Relaxed point defects in La4Bi2O9 (P1)

Each is one defect in a periodic cell, named by the atoms that it adds and removes. Nearby atoms may have rearranged, and its site needn't be the most stable one. Unless it was free, the lattice is the bulk crystal's, which may come from another functional.

Ca in place of one La atom (Bi8CaLa15O36, charge -1), loosely relaxed in r2SCAN:
60
Lattice="5.2116 -2.9928 8.7856 -6.417 -2.8743 8.8756 0.3817 -11.6773 0.1182" pbc="T T T"
La 0.006 -0.066 0.082
O -1.083 -1.597 1.584
O -0.765 -10.42 2.007
Ca 0.206 -8.612 2.992
La 0.34 -3.162 3.009
O -0.882 -7.153 4.433
O -0.503 -12.786 4.484
O 0.782 -4.162 5.104
La -0.305 -5.959 6.438
La -0.144 -11.994 6.634
Bi -3.38 -8.966 6.603
Bi 2.237 -3.224 6.604
Bi 2.672 -8.872 6.66
Bi -3.561 -3.213 6.661
O 4.128 -10.34 7.422
O -4.642 -7.386 7.426
O -1.625 -10.457 7.531
O -1.868 -4.555 7.505
O 3.918 -4.559 7.465
O 1.356 -10.315 7.677
O -1.764 -7.476 7.719
O 1.217 -7.471 7.65
O 4.016 -7.521 7.657
O -1.537 -13.327 7.829
O -4.426 -13.241 7.792
O 4.293 -13.233 7.803
O 1.366 -13.346 7.866
O 1.125 -4.488 7.938
O -4.416 -10.203 8.027
O -4.679 -4.428 8.01
La -0.421 -8.896 8.871
La 2.899 -11.786 8.995
La -0.629 -3.118 8.953
La -2.913 -11.796 9.134
La -6.079 -8.693 9.092
La 2.673 -5.996 9.084
La -3.187 -6.089 9.208
O -1.575 -10.276 10.44
O 4.25 -10.332 10.377
O -4.698 -7.436 10.466
O -1.773 -4.475 10.517
O 3.916 -7.548 10.648
O -1.379 -13.286 10.74
O -1.486 -7.467 10.658
O 1.538 -10.883 10.95
O 1.412 -5.1 11.008
O -4.198 -10.936 11.125
O -4.464 -4.566 11.114
Bi 2.981 -9.306 11.745
Bi -2.931 -9.196 11.699
Bi 3.341 -15.097 11.796
Bi -2.537 -14.952 11.965
La -0.446 -5.935 12.04
La -0.339 -11.677 12.082
O -1.651 -10.053 13.3
O -1.311 -15.964 13.439
O 0.272 -12.914 13.95
O 0.213 -7.183 13.911
La -0.895 -8.841 15.205
La -0.659 -14.694 15.351

Ca in place of one La atom (Bi8CaLa15O36, charge +1), loosely relaxed in r2SCAN:
60
Lattice="5.2116 -2.9928 8.7856 -6.417 -2.8743 8.8756 0.3817 -11.6773 0.1182" pbc="T T T"
La 0.002 -0.041 0.073
O -1.062 -1.586 1.573
O -1.146 -4.549 1.848
O -0.746 -10.405 2.027
Ca 0.153 -8.567 3.044
La 0.298 -3.127 3.11
O -0.453 -12.848 4.445
O -0.997 -7.123 4.447
O 0.731 -4.142 5.159
La -0.3 -5.974 6.452
La -0.104 -12.031 6.589
Bi -3.417 -8.913 6.641
Bi 2.701 -8.876 6.646
Bi -3.544 -3.231 6.641
Bi 2.233 -3.242 6.607
O -1.599 -10.492 7.486
O 4.15 -10.324 7.491
O -1.879 -4.589 7.541
O 3.947 -4.561 7.478
O 1.375 -10.348 7.623
O 1.251 -7.507 7.636
O 4.051 -7.527 7.647
O -4.649 -7.354 7.563
O -4.417 -13.246 7.73
O -1.517 -13.35 7.802
O 4.309 -13.206 7.788
O -1.722 -7.476 7.818
O 1.384 -13.368 7.856
O -4.413 -10.221 8.028
O 1.146 -4.511 7.957
O -4.686 -4.427 8
La -0.341 -8.987 8.8
La -0.598 -3.125 8.946
La -2.888 -11.85 9.019
La 2.891 -11.8 9.003
La -6.105 -8.75 9.099
La 2.709 -6.002 9.086
La -3.171 -6.042 9.159
O -1.615 -10.302 10.356
O 4.207 -10.338 10.392
O -1.718 -4.528 10.49
O -1.373 -13.29 10.75
O -4.439 -7.783 10.736
O -1.615 -7.578 10.817
O 1.441 -10.808 10.924
O -4.264 -10.728 11.136
O 1.451 -5.155 11.05
O -4.394 -4.777 11.093
Bi -2.959 -9.114 11.438
Bi 2.955 -9.255 11.718
Bi 3.363 -15.11 11.795
Bi -2.533 -15.027 11.905
La -0.398 -11.635 12.044
La -0.417 -5.932 12.088
O -2.008 -9.706 13.186
O -1.249 -15.899 13.399
O 0.226 -7.212 13.912
O 0.152 -12.661 14.02
La -0.92 -8.8 15.23
La -0.678 -14.673 15.351

Ca in place of one La atom (Bi8CaLa15O36, charge +3), loosely relaxed in r2SCAN:
60
Lattice="5.2116 -2.9928 8.7856 -6.417 -2.8743 8.8756 0.3817 -11.6773 0.1182" pbc="T T T"
O -0.895 -4.42 1.609
O -0.827 -10.33 1.927
La 0.108 -2.907 3.126
Ca 0.38 -8.647 3.154
O -0.559 -12.624 4.403
O -0.927 -7.057 4.356
O 0.691 -4.019 5.084
O 1.486 -9.648 5.161
La -0.288 -5.909 6.287
La -0.023 -11.669 6.445
Bi 2.197 -3.146 6.49
Bi -3.416 -8.93 6.592
Bi 2.484 -8.963 6.805
Bi -3.514 -3.064 6.847
O 4.042 -10.313 7.335
O -1.959 -4.422 7.33
O 3.967 -7.564 7.375
O 4.008 -4.559 7.4
O -1.645 -13.332 7.469
O -1.624 -10.336 7.505
O 1.218 -7.418 7.529
O -4.407 -13.197 7.659
O 1.335 -13.214 7.664
O 4.305 -13.183 7.711
O -4.669 -7.325 7.654
O -1.712 -7.29 7.675
O 1.152 -4.415 7.861
O -4.476 -10.201 7.962
O 1.363 -10.208 8.062
O -4.648 -4.317 8.07
La -0.547 -2.986 8.819
La 5.523 -14.649 8.935
La -6.18 -8.776 8.949
La -0.474 -8.75 8.896
La 2.729 -5.905 8.996
La 2.939 -11.874 9.107
La -2.904 -11.658 9.127
La -3.072 -5.987 9.074
O 4.335 -10.35 10.318
O -1.685 -4.426 10.304
O 4.063 -4.449 10.329
O -1.516 -10.204 10.437
O -1.35 -13.219 10.513
O -1.562 -7.376 10.654
O 1.382 -5.035 10.847
O -4.163 -10.753 11.001
O -4.299 -5.099 11.139
O 1.699 -11.035 11.168
Bi 3.029 -9.337 11.623
Bi -2.621 -15.053 11.711
Bi 3.256 -14.93 11.728
Bi -2.83 -9.13 11.719
La -0.396 -5.79 11.936
La -0.315 -11.692 12.023
O -1.338 -15.792 13.23
O -1.436 -9.799 13.213
O 0.286 -12.81 13.969
O 0.712 -6.74 13.97
La -0.701 -14.648 15.209
La -0.843 -8.808 15.235

Ca in place of one La atom (Bi8CaLa15O36, atomic moments summing to 0.9 μB), loosely relaxed in r2SCAN:
60
Lattice="5.2116 -2.9928 8.7856 -6.417 -2.8743 8.8756 0.3817 -11.6773 0.1182" pbc="T T T"
La 0.005 -0.055 0.074
O -1.06 -1.6 1.576
O -0.748 -10.418 2.024
Ca 0.165 -8.577 3.012
La 0.336 -3.157 3.064
O -0.957 -7.131 4.437
O -0.45 -12.844 4.462
O 0.777 -4.17 5.124
La -0.3 -5.967 6.446
La -0.133 -12.008 6.606
Bi -3.404 -8.937 6.604
Bi -3.561 -3.215 6.646
Bi 2.236 -3.231 6.612
Bi 2.69 -8.869 6.664
O -1.629 -10.462 7.491
O 4.137 -10.339 7.456
O -4.646 -7.37 7.503
O -1.87 -4.566 7.515
O 3.929 -4.565 7.471
O 1.358 -10.329 7.646
O 1.236 -7.487 7.654
O 4.043 -7.534 7.671
O -1.537 -13.324 7.814
O -4.432 -13.241 7.752
O 4.291 -13.224 7.795
O -1.742 -7.468 7.766
O 1.364 -13.351 7.856
O -4.427 -10.216 7.995
O 1.134 -4.495 7.956
O -4.68 -4.426 8.002
La -0.392 -8.946 8.841
La -0.627 -3.111 8.941
La 2.883 -11.787 8.992
La -2.921 -11.802 9.073
La -6.074 -8.75 9.109
La 2.696 -6.004 9.089
La -3.176 -6.064 9.171
O -1.631 -10.275 10.387
O 4.203 -10.334 10.381
O -1.742 -4.501 10.495
O -4.519 -7.645 10.597
O -1.415 -13.283 10.746
O -1.553 -7.522 10.729
O 4.016 -7.544 10.651
O 1.461 -10.813 10.923
O -4.298 -10.754 11.045
O 1.447 -5.14 11.042
O -4.428 -4.688 11.07
Bi -2.975 -9.095 11.561
Bi 2.955 -9.267 11.726
Bi 3.371 -15.119 11.803
Bi -2.548 -14.993 11.918
La -0.398 -11.63 12.054
La -0.432 -5.93 12.06
O -1.783 -9.922 13.247
O -1.288 -15.93 13.407
O 0.204 -7.183 13.917
O 0.217 -12.786 13.965
La -0.909 -8.828 15.221
La -0.679 -14.684 15.337

Ca in place of one La atom (Bi8CaLa15O36, charge +2, atomic moments summing to 0.8 μB), loosely relaxed in r2SCAN:
60
Lattice="5.2116 -2.9928 8.7856 -6.417 -2.8743 8.8756 0.3817 -11.6773 0.1182" pbc="T T T"
La 0.385 -11.666 0.125
O -0.873 -4.417 1.622
O -0.789 -10.328 1.93
La 0.126 -2.902 3.129
Ca 0.384 -8.652 3.166
O -0.579 -12.632 4.414
O -0.915 -7.04 4.361
O 0.704 -4.004 5.093
O 1.483 -9.633 5.178
La -0.28 -5.878 6.31
La -0.045 -11.694 6.479
Bi 2.236 -3.136 6.518
Bi -3.406 -8.907 6.586
Bi -3.509 -3.042 6.653
Bi 2.475 -8.962 6.827
O 4.042 -10.318 7.344
O 3.947 -7.568 7.399
O 4.011 -4.555 7.419
O -1.89 -4.418 7.368
O -1.641 -10.296 7.478
O -1.575 -13.236 7.586
O 1.21 -7.409 7.554
O -4.679 -7.306 7.636
O -1.738 -7.295 7.64
O -4.406 -13.162 7.656
O 1.376 -13.207 7.673
O 4.309 -13.207 7.72
O 1.177 -4.398 7.891
O -4.465 -10.168 7.972
O -4.611 -4.284 7.985
O 1.363 -10.208 8.089
La -0.582 -2.961 8.799
La -6.175 -8.753 8.936
La -0.494 -8.729 8.887
La -3.08 -5.914 9.014
La 2.742 -5.9 9.013
La 2.964 -11.885 9.119
La -2.897 -11.69 9.085
O 4.356 -10.344 10.32
O -1.693 -4.406 10.313
O 4.097 -4.44 10.325
O -1.507 -10.216 10.421
O -1.373 -13.233 10.593
O -1.581 -7.373 10.611
O 1.442 -5.101 10.925
O -4.153 -10.797 11.019
O -4.316 -5.075 11.1
O 1.727 -11.058 11.193
Bi 3.04 -9.341 11.623
Bi -2.616 -15.024 11.716
Bi 3.269 -14.939 11.714
Bi -2.848 -9.171 11.7
La -0.441 -5.819 11.924
La -0.318 -11.693 12.042
O -1.348 -15.79 13.241
O -1.519 -9.881 13.219
O 0.367 -6.965 13.913
O 0.291 -12.841 13.962
La -0.692 -14.659 15.221
La -0.837 -8.766 15.192

One O vacancy (Bi8La16O35), relaxed in r2SCAN:
59
Lattice="5.2116 -2.9928 8.7856 -6.417 -2.8743 8.8756 5.5932 -14.6701 8.9038" pbc="T T T"
La 0.135 -2.786 3.105
O 0.422 -3.902 5.086
La -0.3 -5.819 6.375
Bi 2.68 -8.87 6.554
Bi -3.542 -3.073 6.621
Bi 2.281 -3.122 6.551
O 1.305 -7.362 7.291
O 4.243 -10.344 7.432
O 3.987 -4.564 7.401
O -1.879 -4.406 7.509
O 4.029 -7.572 7.55
O 1.219 -4.366 7.96
La 5.157 -2.992 8.782
La 3.035 -11.774 8.945
La 2.737 -6.052 8.976
La -0.234 -8.631 9.056
La -3.052 -5.876 9.092
O 4.8 -12.875 10.17
O 1.092 -7.012 10.337
O 4.295 -10.152 10.429
O 4.592 -7.224 10.379
O -1.519 -4.455 10.416
O 3.865 -4.302 10.57
O -1.872 -7.458 10.806
O 1.652 -10.688 11.089
O -4.254 -4.921 11.179
Bi 2.984 -9.145 11.71
Bi -2.836 -9.294 11.84
La 5.403 -11.769 11.947
La -0.37 -6.15 11.927
La -0.181 -11.694 12.102
Bi 3.15 -14.864 12.183
O 4.859 -13.89 13.094
O 4.111 -10.091 13.255
O -1.512 -10.049 13.323
O 0.255 -7.191 13.882
O 0.467 -12.852 14.007
La -0.534 -14.666 15.285
La -0.792 -8.791 15.256
La 5.073 -14.649 15.362
Bi 1.977 -11.881 15.508
O 9.433 -16.308 16.292
O 6.632 -16.188 16.445
O 3.626 -13.245 16.407
O 3.705 -16.122 16.517
O 6.641 -13.149 16.547
O 0.652 -10.302 16.49
O 0.805 -16.166 16.584
O 3.592 -10.269 16.613
O 0.566 -7.313 16.779
O 0.873 -13.141 16.858
La 5.034 -17.579 17.715
La -0.897 -11.723 17.74
La 2.362 -14.723 17.96
O 3.72 -13.21 19.303
O 3.955 -16.247 19.504
O 1.103 -14.052 20.063
Bi 2.85 -18.051 20.652
O 4.159 -18.868 22.087

One interstitial Na atom (Bi8La16NaO36, charge +1), loosely relaxed in r2SCAN:
61
Lattice="5.2116 -2.9928 8.7856 -6.417 -2.8743 8.8756 0.3817 -11.6773 0.1182" pbc="T T T"
O -0.752 -10.263 1.827
O -0.928 -4.426 1.776
La 0.275 -8.702 3.196
La 0.121 -2.864 3.161
O -0.957 -6.89 4.348
O -0.803 -12.781 4.444
O 0.702 -3.993 5.084
O 0.754 -9.773 5.209
La -0.269 -5.784 6.362
La -0.109 -11.685 6.457
Bi 2.273 -3.061 6.501
Bi 2.25 -8.916 6.611
Bi -3.303 -8.843 6.61
Bi -3.485 -2.971 6.566
O 4.222 -10.261 7.373
O -1.828 -4.413 7.43
O 3.998 -4.42 7.404
O -1.651 -10.263 7.531
O -4.618 -7.271 7.511
O 1.42 -13.167 7.646
O 4.332 -13.173 7.648
O -1.77 -7.32 7.629
O 1.158 -7.321 7.64
O 4.144 -7.327 7.561
O -4.376 -13.102 7.714
O -1.525 -13.148 7.725
O 1.226 -4.335 7.883
O -4.578 -4.234 7.949
O 1.35 -10.185 8.021
O -4.395 -10.073 8.011
La -0.185 -14.591 8.904
La -0.467 -8.718 8.879
La -6.191 -8.629 8.923
La 2.794 -5.904 8.925
La -6.011 -14.482 8.976
La 3.006 -11.744 8.963
La -3.077 -5.852 8.982
La -2.871 -11.694 9.072
O 4.362 -10.231 10.325
O -1.697 -4.385 10.316
O 4.133 -4.406 10.302
O -1.477 -10.231 10.435
O -1.616 -7.412 10.631
O -1.332 -13.253 10.653
O 1.503 -5.099 11.019
O 1.827 -11.006 11.074
O -4.317 -5.05 11.084
O -4.097 -10.926 11.207
Bi 3.022 -9.175 11.579
Bi -2.602 -14.985 11.716
Bi 3.181 -15.035 11.669
Bi -2.766 -9.192 11.746
La -0.151 -11.7 11.892
La -0.479 -5.818 11.946
O -1.34 -15.726 13.241
O -1.429 -9.948 13.226
O 0.19 -12.734 13.941
O 0.135 -6.877 13.885
Na -1.448 -11.534 14.743
La -0.794 -8.581 15.208
La -0.617 -14.64 15.261

One interstitial Na atom (Bi8La16NaO36, charge -1), loosely relaxed in r2SCAN:
61
Lattice="5.2116 -2.9928 8.7856 -6.417 -2.8743 8.8756 0.3817 -11.6773 0.1182" pbc="T T T"
O -0.711 -7.191 1.617
O -1.026 -1.312 1.567
La 0.468 -8.915 3.11
La -0.098 -3.045 3.095
O -0.615 -7.083 4.416
O -0.811 -12.899 4.494
O 1.134 -10.014 5.012
O 0.735 -3.958 5.024
La 0.012 -11.739 6.421
La -0.218 -5.79 6.389
Bi -3.387 -8.815 6.515
Bi -3.431 -2.958 6.512
Bi 2.484 -8.839 6.557
Bi 2.247 -2.957 6.617
O -1.564 -10.324 7.348
O -4.631 -7.164 7.293
O -4.377 -13.005 7.358
O 4.135 -10.078 7.449
O 3.928 -4.24 7.398
O -1.789 -4.42 7.498
O -1.749 -7.341 7.613
O 4.133 -7.133 7.604
O -1.492 -13.228 7.717
O 4.325 -12.988 7.729
O 1.2 -7.291 7.655
O 1.391 -13.166 7.909
O 1.381 -10.142 7.859
O 1.14 -4.293 7.854
O -4.616 -4.124 7.924
O -4.418 -9.957 8.02
La -0.424 -8.807 8.751
La -3.171 -5.892 8.845
La -2.874 -11.763 8.938
La -6.162 -8.368 8.938
La 2.733 -5.757 8.91
La -5.908 -14.221 9.041
La 2.962 -11.596 9.035
La -0.259 -14.601 9.097
O -1.852 -10.089 10.355
O -4.471 -12.752 10.464
O -4.803 -6.665 10.48
O -1.134 -12.943 10.559
O -1.264 -7.365 10.62
O 3.765 -7.41 10.559
O -2.257 -4.46 10.575
O 4.181 -13.165 10.698
O 1.354 -4.687 10.802
O 1.652 -10.688 10.992
Na -2.828 -14.073 11.473
Bi -2.714 -8.563 11.616
Bi 3.221 -14.926 11.755
Bi 3.161 -9.26 11.781
La -0.344 -11.394 11.962
La -0.312 -5.666 12.013
Bi -3.326 -5.233 12.356
O -1.552 -9.522 13.104
O -1.287 -15.776 13.386
O 0.317 -6.941 13.755
O 0.205 -12.615 13.873
La -0.897 -8.512 15.143
La -0.712 -14.434 15.206

One interstitial Na atom (Bi8La16NaO36, atomic moments summing to 0.5 μB), loosely relaxed in r2SCAN:
61
Lattice="5.2116 -2.9928 8.7856 -6.417 -2.8743 8.8756 0.3817 -11.6773 0.1182" pbc="T T T"
O -0.829 -7.236 1.547
O -0.741 -10.272 1.828
O -0.953 -4.421 1.761
La 0.132 -2.88 3.148
La 0.292 -8.711 3.208
O -0.782 -12.787 4.447
O -0.944 -6.882 4.35
O 0.674 -3.978 5.094
O 0.743 -9.78 5.231
La -0.27 -5.788 6.375
La -0.106 -11.692 6.476
Bi 2.271 -3.065 6.502
Bi -3.321 -8.861 6.578
Bi 2.254 -8.912 6.622
Bi -3.483 -2.995 6.59
O 4.225 -10.275 7.373
O -4.635 -7.288 7.431
O 3.988 -4.427 7.4
O -1.653 -10.275 7.527
O -1.82 -4.431 7.458
O -1.784 -7.324 7.621
O 1.156 -7.322 7.645
O 4.137 -7.344 7.562
O 1.427 -13.169 7.668
O 4.33 -13.191 7.653
O -4.375 -13.121 7.723
O -1.515 -13.144 7.749
O 1.223 -4.335 7.887
O 1.356 -10.181 8.041
O -4.414 -10.111 7.962
O -4.579 -4.265 7.954
La -0.194 -14.594 8.923
La -0.49 -8.715 8.89
La -6.146 -8.625 8.932
La 2.801 -5.912 8.92
La -5.999 -14.505 8.968
La 3.023 -11.739 8.965
La -3.091 -5.895 9.014
La -2.879 -11.681 9.088
O -1.721 -4.375 10.326
O 4.139 -4.412 10.305
O -1.511 -10.2 10.438
O -1.496 -7.343 10.622
O -1.34 -13.245 10.661
O 1.504 -5.06 11.01
O 1.841 -11.006 11.076
O -4.33 -5.014 11.092
O -4.099 -11.01 11.228
Bi 3.026 -9.18 11.576
Bi -2.909 -9.098 11.644
Bi -2.608 -14.951 11.72
Bi 3.2 -15.024 11.677
La -0.188 -11.632 11.901
La -0.471 -5.792 11.958
O -1.308 -9.95 13.207
O -1.371 -15.712 13.254
O 0.195 -12.766 13.924
O 0.16 -6.841 13.907
Na -1.444 -11.545 14.731
La -0.823 -8.606 15.13
La -0.618 -14.644 15.268

One interstitial Zn atom (Bi8La16O36Zn, charge +2), loosely relaxed in r2SCAN:
61
Lattice="5.2116 -2.9928 8.7856 -6.417 -2.8743 8.8756 0.3817 -11.6773 0.1182" pbc="T T T"
O -1.018 -1.511 1.522
O -0.694 -10.343 1.81
O -0.439 -4.658 2.11
La 0.245 -2.743 3.226
La 0.17 -8.818 3.293
Zn 0.639 -5.748 3.41
O -1.01 -6.883 4.324
O -0.718 -12.731 4.447
O 0.876 -4.467 4.817
O 0.956 -9.791 5.157
La 0.014 -11.632 6.445
La -0.25 -5.883 6.487
Bi -3.541 -3.091 6.549
Bi 2.434 -3.078 6.521
Bi -3.339 -8.895 6.65
Bi 2.535 -8.915 6.679
O 3.988 -4.494 7.378
O 4.207 -10.4 7.481
O -1.588 -10.289 7.527
O -1.794 -4.436 7.454
O 4.268 -13.337 7.622
O 1.453 -13.208 7.58
O -4.382 -13.176 7.712
O -1.459 -13.132 7.672
O -4.555 -7.35 7.695
O -1.694 -7.357 7.694
O 1.218 -7.365 7.686
O 4.117 -7.407 7.801
O 1.239 -4.333 7.84
O -4.369 -10.193 8.031
O 1.438 -10.186 8.036
O -4.566 -4.333 7.975
La -6.343 -2.902 8.84
La -0.177 -14.573 8.88
La -0.407 -8.786 8.908
La 2.723 -5.893 8.923
La -2.775 -11.768 8.96
La 2.96 -11.837 8.977
La -6.125 -8.788 8.967
La -3.001 -5.882 9.035
O 4.202 -10.331 10.35
O -1.6 -4.365 10.362
O -1.72 -10.213 10.509
O -1.414 -13.214 10.633
O -1.408 -7.357 10.641
O 1.614 -5.2 11.073
O -4.224 -5.05 11.103
O 1.656 -11.026 11.21
O -4.661 -9.994 11.53
Bi 2.866 -9.276 11.553
Bi 3.234 -15.087 11.663
Bi -2.539 -14.989 11.743
Bi -2.633 -8.9 11.871
La -0.387 -5.807 12.033
La -0.359 -11.712 12.105
O -1.294 -15.742 13.286
O -1.469 -9.957 13.323
O 0.147 -7.036 13.935
O 0.297 -12.812 14.002
La -0.618 -14.614 15.276
La -0.803 -8.834 15.297

One interstitial Zn atom (Bi8La16O36Zn), loosely relaxed in r2SCAN:
61
Lattice="5.2116 -2.9928 8.7856 -6.417 -2.8743 8.8756 0.3817 -11.6773 0.1182" pbc="T T T"
O -1.006 -1.373 1.523
O -0.871 -4.406 1.74
La 0.224 -2.892 3.138
La -0.047 -8.842 3.151
O -0.702 -12.827 4.435
O -1.07 -6.918 4.391
O 0.985 -9.875 4.94
O 0.832 -4.104 5.043
La -0.045 -11.64 6.387
La -0.208 -5.841 6.395
Bi 2.338 -3.068 6.457
Bi -3.475 -2.945 6.52
Bi 2.567 -8.844 6.605
Bi -3.29 -8.814 6.665
O -1.783 -4.418 7.361
O 4.074 -4.365 7.407
O 1.43 -13.163 7.533
O -4.417 -13.036 7.52
O -1.616 -10.233 7.453
O 4.149 -10.203 7.451
O 4.139 -7.302 7.527
O 4.315 -13.089 7.641
O -1.505 -13.117 7.695
O 1.21 -7.3 7.748
O -4.568 -7.203 7.671
O -1.659 -7.312 7.754
O 1.342 -10.19 7.869
O 1.295 -4.303 7.871
O -4.529 -4.129 7.998
O -4.39 -10.045 8.071
La -0.52 -2.904 8.704
La 2.888 -11.716 8.941
La -0.359 -8.801 8.863
La -6.194 -8.6 8.885
La 2.836 -5.873 8.931
La -6.007 -14.346 8.98
La -2.927 -11.773 9.002
La -3.026 -5.807 8.988
O 4.302 -10.218 10.336
O -1.463 -4.485 10.255
O -1.664 -10.294 10.413
O 4.037 -13.297 10.569
O -1.132 -13.318 10.661
O -1.586 -7.49 10.781
O -4.443 -12.064 10.955
O 1.627 -10.797 11.045
O 1.63 -5.301 11.04
O -4.192 -5.235 11.094
Bi -2.434 -14.984 11.621
Bi 2.984 -9.111 11.592
Bi 3.165 -15.158 11.713
Bi -2.665 -9.021 11.719
La -0.381 -5.832 11.997
La -0.281 -11.68 12.076
Zn -3.583 -12.587 12.683
O -1.276 -9.602 13.142
O -1.194 -15.709 13.18
O 0.197 -6.903 13.92
O 0.455 -12.764 13.957
La -0.696 -14.491 15.181
La -0.744 -8.627 15.259

One interstitial Zn atom (Bi8La16O36Zn, charge -2), loosely relaxed in r2SCAN:
61
Lattice="5.2116 -2.9928 8.7856 -6.417 -2.8743 8.8756 0.3817 -11.6773 0.1182" pbc="T T T"
La 0.471 -11.526 0.283
O -0.855 -7.312 1.597
O -1.13 -4.414 1.822
La 0.443 -8.858 3.093
La 0.086 -2.889 3.149
O -0.967 -7.099 4.428
O -0.738 -13.003 4.586
O 0.837 -9.994 5.017
O 0.801 -4.11 5.018
La -0.32 -5.881 6.377
La -0.11 -11.682 6.457
Bi 2.261 -3.151 6.542
Bi -3.456 -2.927 6.508
Bi 2.426 -8.868 6.563
Bi -3.421 -8.868 6.699
O -1.729 -10.28 7.447
O 4.109 -10.237 7.429
O -1.893 -4.405 7.408
O -4.379 -13.087 7.476
O 1.127 -7.369 7.537
O 3.848 -4.443 7.542
O 3.934 -7.328 7.616
O -1.605 -13.232 7.744
O 1.369 -13.226 7.71
O -4.765 -7.199 7.742
O 4.352 -13.157 7.769
O 1.085 -4.423 7.825
O -4.674 -4.197 7.793
O 1.33 -10.171 7.91
O -1.762 -7.247 7.928
O -4.521 -10.096 8.09
La -0.4 -8.775 8.946
La 5.335 -8.724 8.862
La -3.276 -5.76 8.939
La -0.578 -2.986 8.863
La 2.922 -11.758 8.973
La -2.943 -11.785 9.125
La 2.591 -5.889 9.052
O -1.896 -4.395 10.355
O 3.953 -4.379 10.443
O -4.567 -12.851 10.478
O -1.644 -10.187 10.577
O -1.394 -13.249 10.679
O 4.136 -13.234 10.708
O 0.334 -7.369 10.738
O 1.136 -4.184 10.786
O -4.608 -4.749 10.874
O 1.661 -11 10.957
Bi -2.79 -14.777 11.68
Bi 2.991 -9.318 11.682
Bi -3.184 -8.915 11.729
Bi 3.214 -14.85 11.899
La -0.439 -5.394 11.946
La -0.194 -11.677 12.072
Zn -0.264 -8.311 12.295
O -1.483 -15.531 13.268
O 0.015 -9.809 13.394
O -0.122 -6.863 13.713
O 0.5 -12.931 13.952
La -0.702 -14.575 15.294
La -0.95 -8.673 15.267

One interstitial Zn atom (Bi8La16O36Zn, charge -4), loosely relaxed in r2SCAN:
61
Lattice="5.2116 -2.9928 8.7856 -6.417 -2.8743 8.8756 0.3817 -11.6773 0.1182" pbc="T T T"
La 0.247 -5.526 0.169
O -0.613 -7.123 1.833
O -0.958 -10.157 1.872
La -0.366 -2.926 2.994
La 0.573 -8.884 3.194
Bi -2.108 -6.407 3.257
Zn 1.628 -5.161 3.288
O -0.022 -4.745 4.33
O -0.927 -12.79 4.487
O -1.041 -7.631 4.624
O 1.157 -10.07 5.092
La -0.263 -6.001 6.343
Bi -3.42 -8.59 6.465
La -0.023 -11.668 6.553
Bi 2.481 -8.855 6.575
Bi -3.407 -2.957 6.604
Bi 2.569 -2.835 6.586
O -1.575 -10.314 7.378
O 4.066 -4.182 7.35
O -4.298 -13.025 7.457
O 1.218 -4.311 7.479
O 4.26 -10.166 7.643
O -1.782 -7.369 7.601
O 4.251 -7.109 7.574
O -1.678 -4.522 7.566
O 4.34 -13.092 7.668
O 1.215 -7.359 7.66
O -4.583 -7.186 7.707
O -1.426 -13.214 7.906
O 1.552 -13.214 7.871
O 1.344 -10.231 7.994
O -4.541 -4.183 8.001
O -4.402 -9.977 8.111
La 2.751 -5.757 8.718
La -0.434 -8.79 8.91
La -0.447 -3.063 8.89
La -5.805 -14.242 9.084
La -2.815 -11.616 9.078
La 3.02 -11.554 9.085
La -3.007 -6.001 9.089
O -1.259 -10.395 10.267
O 4.038 -4.22 10.283
O 3.622 -7.189 10.435
O -1.124 -6.952 10.361
O -4.414 -12.9 10.48
O -2.178 -4.246 10.477
O 1.155 -4.387 10.645
O -4.902 -6.731 10.73
O -1.013 -13.261 10.948
O 1.86 -10.868 11.058
Bi 3.126 -14.769 11.702
Bi -2.459 -14.422 11.893
La -0.491 -5.552 11.947
La -0.155 -11.262 12.119
Bi -3.181 -9.745 13.035
O -1.299 -15.508 13.344
O 0.872 -9.854 13.727
O 0.185 -12.746 13.911
O 0.225 -6.647 13.866
La -0.587 -8.617 15.131
La -0.561 -14.352 15.342

One interstitial Zn atom (Bi8La16O36Zn, charge -3, atomic moments summing to 0.5 μB), loosely relaxed in r2SCAN:
61
Lattice="5.2116 -2.9928 8.7856 -6.417 -2.8743 8.8756 0.3817 -11.6773 0.1182" pbc="T T T"
La 0.211 -5.773 0.108
O -1.041 -1.363 1.585
O -0.989 -4.416 1.824
La -0.031 -8.855 3.08
La 0.218 -2.916 3.165
O -1.088 -7.002 4.388
O -0.698 -12.877 4.491
O 1.067 -9.871 4.858
O 0.816 -4.11 5.057
La -0.095 -11.603 6.43
La -0.228 -5.853 6.389
Bi -3.554 -8.668 6.489
Bi 2.386 -3.085 6.528
Bi -3.517 -2.979 6.522
Bi 2.53 -8.804 6.611
O 4.122 -10.22 7.434
O -1.749 -4.412 7.412
O -4.411 -13.075 7.504
O -1.622 -10.288 7.529
O 4.022 -4.385 7.458
O 1.398 -13.129 7.555
O -1.714 -7.308 7.558
O 4.12 -7.335 7.588
O -1.545 -13.106 7.703
O 4.31 -13.134 7.726
O 1.21 -7.289 7.717
O 1.318 -10.144 7.838
O 1.261 -4.277 7.923
O -4.546 -10.096 7.969
O -4.6 -7.234 7.95
O -4.54 -4.172 7.989
La -0.19 -14.528 8.867
La 2.843 -11.697 8.918
La -0.505 -8.754 8.899
La -2.939 -11.705 9.028
La -2.93 -5.872 9.047
La 2.813 -5.864 8.961
La -5.934 -14.33 9.104
O -1.559 -4.322 10.332
O 4.22 -10.241 10.362
O -1.331 -7.168 10.39
O 3.893 -13.276 10.634
O -1.247 -13.198 10.632
O -1.741 -10.21 10.577
O -4.642 -12.711 10.677
O 1.554 -10.756 10.89
O 1.564 -5.245 11.07
O -4.265 -5.067 11.104
Bi -2.547 -14.902 11.682
Bi 2.892 -9.158 11.663
Bi 3.123 -15.168 11.799
La -0.508 -5.85 11.973
La -0.252 -11.559 12.119
Bi -3.216 -9.418 12.055
Zn -3.639 -12.267 12.49
O -1.405 -15.772 13.266
O 0.524 -13.086 13.787
O 0.479 -10.212 13.903
O 0.139 -6.9 13.929
La -0.684 -14.543 15.197
La -0.677 -8.705 15.259
